Relaxed surfaces of Sr2AgIn3 (P3m1)

Miller indices refer to the conventional cell with roughly a = 4.9 Å, c = 8.0 Å. A slab's termination, or an adsorbate's site, needn't be the most stable one. Unless it was free, the lattice is the bulk crystal's, which may come from another functional.

A (01-12) slab (10 Ag, 30 In and 20 Sr atoms), relaxed in r2SCAN with the first 26 atoms held:
60
Lattice="9.9125 0 0 0 11.9417 0 0 0 30.3187" pbc="T T F"
In 2.478 4.918 12.063
In 7.434 4.918 12.063
In 2.478 7.347 13.667
In 7.434 7.347 13.667
Ag 0 1.175 13.875
Ag 4.956 1.175 13.875
Sr 2.478 10.778 14.235
Sr 7.434 10.778 14.235
Sr 0 4.666 14.381
Sr 4.956 4.666 14.381
In 2.478 2.372 14.695
In 7.434 2.372 14.695
In 0 8.003 15.046
In 4.956 8.003 15.046
In 0 10.432 16.651
In 4.956 10.432 16.651
Ag 2.478 4.26 16.859
Ag 7.434 4.26 16.859
Sr 0 1.922 17.219
Sr 4.956 1.922 17.219
Sr 2.478 7.752 17.365
Sr 7.434 7.752 17.365
In 0 5.457 17.679
In 4.956 5.457 17.679
In 2.478 11.089 18.03
In 7.434 11.089 18.03
In 2.477 0.485 8.212
Sr 7.435 4.249 8.249
Sr 2.478 4.26 8.253
Sr 5.054 10.271 8.292
Sr 9.816 10.268 8.295
Ag 0.011 6.589 8.567
Ag 4.946 6.593 8.566
In 2.479 7.82 8.838
In 7.434 7.744 8.869
In 4.989 1.72 9.058
In 9.88 1.717 9.057
In 0.004 4.392 10.532
In 4.952 4.396 10.53
Ag 2.478 10.212 10.535
Ag 7.435 10.039 10.738
Sr 7.436 1.639 11.385
Sr 0.018 7.863 11.426
Sr 4.938 7.868 11.427
Sr 2.477 1.7 11.505
In 0.011 11.35 11.522
In 4.946 11.357 11.514
Ag 9.909 9.259 19.082
In 2.486 1.597 19.705
In 7.427 1.595 19.709
Ag 4.954 7.62 19.704
Sr 2.736 5.049 20.346
Sr 7.177 5.048 20.347
In 0 3.06 20.433
In 0.002 6.898 20.459
Sr 4.955 10.97 20.5
In 4.957 2.652 20.728
In 2.405 8.695 20.689
In 7.502 8.689 20.682
Sr 0.002 11.498 21.039

A (0001) slab (2 Ag, 6 In and 4 Sr atoms), relaxed in r2SCAN with the first 5 atoms held:
12
Lattice="4.9562 0 0 -2.4781 4.2922 0 0 0 30.0247" pbc="T T F"
In 2.478 1.431 13.489
In 0 2.861 14.023
Sr 0 0 16.001
Ag 0 2.861 17.885
In 2.478 1.431 18.128
Sr 0 0 7.675
Ag 0 2.861 9.461
In 2.478 1.431 9.59
Sr 0 0 11.57
Sr 0 0 19.94
In 2.478 1.431 21.627
In 0 2.861 21.867
